Relaxed structures from a DFT study of the gas-phase ligand exchange MoCl4 + SiH2Cl2 → MoHCl3 + SiHCl3

They can include metastable forms and fragments. Learned potentials proposed many of the starting structures.

The reactants' complex (6 Cl, 2 H, 1 Mo and 1 Si atoms, triplet), relaxed in ωB97X-D3(BJ):
10
pbc="F F F"
Mo -1.602 -0.486 -0.528
Cl -2.972 -2.137 -1.194
Cl -3.175 1.04 -0.09
Cl -0.423 -0.301 -2.417
Cl -0.629 -1.62 1.158
Cl 3.271 1.889 0.323
Si 1.803 0.527 0.663
H 1.827 0.128 2.075
H 1.898 -0.563 -0.315
Cl 0.002 1.525 0.325
